Relaxed structures from a DFT study of CH3CHO adsorbed on Mo(110)

They can include metastable forms and reference structures, such as a clean host or a free molecule. Learned potentials proposed many of the starting structures, and made any amorphous part.

A slab (C2H4Mo64O), relaxed in rev-vdW-DF2 with the first 32 atoms held:
71
Lattice="10.9074 0 0 -3.6358 10.2836 0 0 0 25" pbc="T T F"
Mo 0 0 6
Mo 2.727 0 6
Mo 5.454 0 6
Mo 8.181 0 6
Mo -0.909 2.571 6
Mo 1.818 2.571 6
Mo 4.545 2.571 6
Mo 7.272 2.571 6
Mo -1.818 5.142 6
Mo 0.909 5.142 6
Mo 3.636 5.142 6
Mo 6.363 5.142 6
Mo -2.727 7.713 6
Mo 0 7.713 6
Mo 2.727 7.713 6
Mo 5.454 7.713 6
Mo 0.909 1.285 8.226
Mo 3.636 1.285 8.226
Mo 6.363 1.285 8.226
Mo 9.089 1.285 8.226
Mo 0 3.856 8.226
Mo 2.727 3.856 8.226
Mo 5.454 3.856 8.226
Mo 8.181 3.856 8.226
Mo -0.909 6.427 8.226
Mo 1.818 6.427 8.226
Mo 4.545 6.427 8.226
Mo 7.272 6.427 8.226
Mo -1.818 8.998 8.226
Mo 0.909 8.998 8.226
Mo 3.636 8.998 8.226
Mo 6.363 8.998 8.226
Mo 4.523 2.549 10.433
Mo -2.705 7.728 10.442
Mo -0.001 0.005 10.468
Mo 2.727 0 10.463
Mo 8.179 0.004 10.451
Mo 1.811 2.573 10.465
Mo 7.267 2.578 10.462
Mo 9.987 2.584 10.47
Mo -1.82 5.147 10.468
Mo 0.911 5.144 10.463
Mo 3.641 5.138 10.478
Mo 6.366 5.151 10.467
Mo 0.007 7.709 10.463
Mo 2.74 7.701 10.464
Mo 5.464 7.705 10.48
Mo 1.821 10.275 10.461
Mo 0.92 1.284 12.603
Mo 3.614 1.28 12.592
Mo 6.379 1.258 12.591
Mo 9.057 1.322 12.595
Mo 5.428 3.77 12.589
Mo -0.012 3.864 12.597
Mo 2.702 3.859 12.605
Mo -0.916 6.428 12.601
Mo 1.859 6.413 12.605
Mo 7.328 6.449 12.646
Mo -1.809 8.993 12.599
Mo 0.906 8.998 12.592
Mo 3.665 8.983 12.605
Mo 6.363 9.051 12.574
Mo 8.125 3.894 12.673
Mo 4.544 6.467 12.685
O 6.044 6.084 14.246
C 6.558 4.743 14.368
H 5.616 4.067 14.537
H 7.741 3.549 15.739
C 7.345 4.573 15.66
H 8.187 5.278 15.696
H 6.691 4.764 16.528

A slab (C2H4Mo64O), relaxed in rev-vdW-DF2 with the first 32 atoms held:
71
Lattice="10.9074 0 0 -3.6358 10.2836 0 0 0 25" pbc="T T F"
Mo 0 0 6
Mo 2.727 0 6
Mo 5.454 0 6
Mo 8.181 0 6
Mo -0.909 2.571 6
Mo 1.818 2.571 6
Mo 4.545 2.571 6
Mo 7.272 2.571 6
Mo -1.818 5.142 6
Mo 0.909 5.142 6
Mo 3.636 5.142 6
Mo 6.363 5.142 6
Mo -2.727 7.713 6
Mo 0 7.713 6
Mo 2.727 7.713 6
Mo 5.454 7.713 6
Mo 0.909 1.285 8.226
Mo 3.636 1.285 8.226
Mo 6.363 1.285 8.226
Mo 9.089 1.285 8.226
Mo 0 3.856 8.226
Mo 2.727 3.856 8.226
Mo 5.454 3.856 8.226
Mo 8.181 3.856 8.226
Mo -0.909 6.427 8.226
Mo 1.818 6.427 8.226
Mo 4.545 6.427 8.226
Mo 7.272 6.427 8.226
Mo -1.818 8.998 8.226
Mo 0.909 8.998 8.226
Mo 3.636 8.998 8.226
Mo 6.363 8.998 8.226
Mo 1.804 2.543 10.433
Mo 5.461 7.739 10.442
Mo 0 0 10.463
Mo 5.455 0.003 10.463
Mo 8.175 0.006 10.463
Mo 4.54 2.574 10.478
Mo 7.257 2.579 10.464
Mo 9.99 2.571 10.461
Mo -1.814 5.141 10.451
Mo 0.917 5.14 10.462
Mo 3.643 5.148 10.467
Mo 6.352 5.149 10.48
Mo -2.721 7.713 10.468
Mo 0.016 7.706 10.47
Mo 2.733 7.713 10.468
Mo -0.905 10.278 10.464
Mo 0.911 1.263 12.592
Mo 3.647 1.263 12.604
Mo 6.336 1.319 12.605
Mo 9.091 1.283 12.592
Mo 2.654 3.804 12.589
Mo -0.032 3.863 12.59
Mo 8.156 3.878 12.604
Mo -0.864 6.409 12.595
Mo 7.322 6.445 12.574
Mo 4.546 6.488 12.646
Mo -1.823 9.008 12.603
Mo 0.92 8.99 12.597
Mo 3.639 8.992 12.601
Mo 6.355 9.006 12.599
Mo 5.491 3.869 12.685
Mo 1.871 6.387 12.671
O 4.632 5.155 14.247
C 3.198 5.192 14.369
H 2.872 4.08 14.539
H 1.677 5.911 15.739
C 2.774 5.881 15.659
H 3.156 6.911 15.69
H 3.172 5.334 16.531

A slab (C2H4Mo64O), relaxed in rev-vdW-DF2 with the first 32 atoms held:
71
Lattice="10.9074 0 0 -3.6358 10.2836 0 0 0 25" pbc="T T F"
Mo 0 0 6
Mo 2.727 0 6
Mo 5.454 0 6
Mo 8.181 0 6
Mo -0.909 2.571 6
Mo 1.818 2.571 6
Mo 4.545 2.571 6
Mo 7.272 2.571 6
Mo -1.818 5.142 6
Mo 0.909 5.142 6
Mo 3.636 5.142 6
Mo 6.363 5.142 6
Mo -2.727 7.713 6
Mo 0 7.713 6
Mo 2.727 7.713 6
Mo 5.454 7.713 6
Mo 0.909 1.285 8.226
Mo 3.636 1.285 8.226
Mo 6.363 1.285 8.226
Mo 9.089 1.285 8.226
Mo 0 3.856 8.226
Mo 2.727 3.856 8.226
Mo 5.454 3.856 8.226
Mo 8.181 3.856 8.226
Mo -0.909 6.427 8.226
Mo 1.818 6.427 8.226
Mo 4.545 6.427 8.226
Mo 7.272 6.427 8.226
Mo -1.818 8.998 8.226
Mo 0.909 8.998 8.226
Mo 3.636 8.998 8.226
Mo 6.363 8.998 8.226
Mo 5.479 0.025 10.431
Mo 9.061 5.116 10.429
Mo -0.903 2.562 10.464
Mo 1.819 2.572 10.453
Mo 4.543 2.579 10.463
Mo 7.271 2.572 10.462
Mo 6.354 5.145 10.461
Mo 0.899 5.152 10.462
Mo 3.619 5.158 10.474
Mo -2.72 7.71 10.476
Mo 0.005 7.717 10.472
Mo 2.719 7.72 10.476
Mo 5.457 7.713 10.465
Mo -3.618 10.268 10.469
Mo -0.896 10.275 10.478
Mo 4.552 10.277 10.466
Mo 0.945 1.262 12.608
Mo 3.636 1.341 12.581
Mo 6.377 1.285 12.595
Mo 9.089 1.286 12.597
Mo 0.012 3.811 12.588
Mo 8.157 3.849 12.588
Mo 2.698 3.875 12.587
Mo 5.462 3.855 12.603
Mo -0.968 6.325 12.571
Mo 4.552 6.436 12.589
Mo 7.245 6.429 12.609
Mo 3.634 9.009 12.599
Mo 6.408 8.985 12.603
Mo 0.977 9.066 12.619
Mo 1.748 6.464 12.723
Mo -1.793 9.025 12.699
O -0.246 8.578 14.249
C 0.175 7.21 14.314
H -0.75 6.603 14.624
H 2.278 6.557 14.797
C 1.298 6.9 15.283
H 1.584 7.806 15.837
H 1.031 6.087 15.972

A slab (C2H4Mo64O), relaxed in rev-vdW-DF2 with the first 32 atoms held:
71
Lattice="10.9074 0 0 -3.6358 10.2836 0 0 0 25" pbc="T T F"
Mo 0 0 6
Mo 2.727 0 6
Mo 5.454 0 6
Mo 8.181 0 6
Mo -0.909 2.571 6
Mo 1.818 2.571 6
Mo 4.545 2.571 6
Mo 7.272 2.571 6
Mo -1.818 5.142 6
Mo 0.909 5.142 6
Mo 3.636 5.142 6
Mo 6.363 5.142 6
Mo -2.727 7.713 6
Mo 0 7.713 6
Mo 2.727 7.713 6
Mo 5.454 7.713 6
Mo 0.909 1.285 8.226
Mo 3.636 1.285 8.226
Mo 6.363 1.285 8.226
Mo 9.089 1.285 8.226
Mo 0 3.856 8.226
Mo 2.727 3.856 8.226
Mo 5.454 3.856 8.226
Mo 8.181 3.856 8.226
Mo -0.909 6.427 8.226
Mo 1.818 6.427 8.226
Mo 4.545 6.427 8.226
Mo 7.272 6.427 8.226
Mo -1.818 8.998 8.226
Mo 0.909 8.998 8.226
Mo 3.636 8.998 8.226
Mo 6.363 8.998 8.226
Mo 0.902 5.149 10.448
Mo 2.714 0.013 10.479
Mo 5.451 0.008 10.455
Mo 8.175 0.006 10.452
Mo -0.895 2.565 10.473
Mo 1.826 2.573 10.478
Mo 4.559 2.571 10.461
Mo 7.276 2.573 10.46
Mo -1.815 5.138 10.457
Mo 3.632 5.144 10.476
Mo 6.364 5.144 10.466
Mo -0.003 7.71 10.453
Mo 2.725 7.717 10.46
Mo 5.451 7.714 10.473
Mo 8.182 7.698 10.452
Mo 7.266 10.275 10.457
Mo 6.341 1.292 12.608
Mo 9.099 1.283 12.593
Mo -0.016 3.889 12.599
Mo 2.713 3.916 12.561
Mo 5.465 3.855 12.602
Mo 8.168 3.866 12.602
Mo -0.901 6.428 12.601
Mo 1.816 6.442 12.604
Mo 4.561 6.429 12.605
Mo 7.28 6.425 12.597
Mo -1.799 8.997 12.61
Mo 0.929 8.99 12.59
Mo 3.629 9.007 12.605
Mo 6.308 9.011 12.578
Mo 3.689 1.231 12.662
Mo 0.898 1.309 12.73
O 2.303 1.293 14.342
C 1.566 0.112 14.508
H -1.358 9.489 14.568
C 0.663 0.132 15.72
H -0.013 1 15.694
H 7.325 9.5 15.75
H 1.263 0.191 16.644

A slab (C2H4Mo64O), relaxed in rev-vdW-DF2 with the first 32 atoms held:
71
Lattice="10.9074 0 0 -3.6358 10.2836 0 0 0 25" pbc="T T F"
Mo 0 0 6
Mo 2.727 0 6
Mo 5.454 0 6
Mo 8.181 0 6
Mo -0.909 2.571 6
Mo 1.818 2.571 6
Mo 4.545 2.571 6
Mo 7.272 2.571 6
Mo -1.818 5.142 6
Mo 0.909 5.142 6
Mo 3.636 5.142 6
Mo 6.363 5.142 6
Mo -2.727 7.713 6
Mo 0 7.713 6
Mo 2.727 7.713 6
Mo 5.454 7.713 6
Mo 0.909 1.285 8.226
Mo 3.636 1.285 8.226
Mo 6.363 1.285 8.226
Mo 9.089 1.285 8.226
Mo 0 3.856 8.226
Mo 2.727 3.856 8.226
Mo 5.454 3.856 8.226
Mo 8.181 3.856 8.226
Mo -0.909 6.427 8.226
Mo 1.818 6.427 8.226
Mo 4.545 6.427 8.226
Mo 7.272 6.427 8.226
Mo -1.818 8.998 8.226
Mo 0.909 8.998 8.226
Mo 3.636 8.998 8.226
Mo 6.363 8.998 8.226
Mo 8.209 0.024 10.427
Mo 0.881 5.116 10.426
Mo 1.821 2.564 10.464
Mo 4.545 2.575 10.452
Mo 7.267 2.581 10.464
Mo 9.997 2.57 10.461
Mo 9.08 5.144 10.463
Mo 3.621 5.153 10.472
Mo 6.349 5.156 10.466
Mo -2.725 7.713 10.464
Mo 0.007 7.704 10.479
Mo 2.72 7.711 10.477
Mo 5.447 7.717 10.475
Mo -3.628 10.281 10.459
Mo -0.893 10.27 10.471
Mo 1.828 10.28 10.47
Mo 0.904 1.287 12.596
Mo 3.664 1.271 12.607
Mo 6.357 1.319 12.587
Mo 9.108 1.279 12.587
Mo 2.726 3.817 12.587
Mo -0.021 3.861 12.591
Mo 5.414 3.897 12.6
Mo 8.182 3.86 12.598
Mo -0.9 6.423 12.606
Mo 1.763 6.353 12.618
Mo 7.241 6.441 12.602
Mo -1.801 8.992 12.607
Mo 6.375 9.004 12.6
Mo 3.649 9.074 12.605
Mo 4.534 6.421 12.68
Mo 0.91 9.03 12.691
O 2.991 7.022 14.172
C 2.59 8.403 14.405
H 1.453 8.381 14.601
H 4.306 8.952 15.622
C 3.208 8.936 15.69
H 2.857 9.962 15.871
H 2.922 8.302 16.547
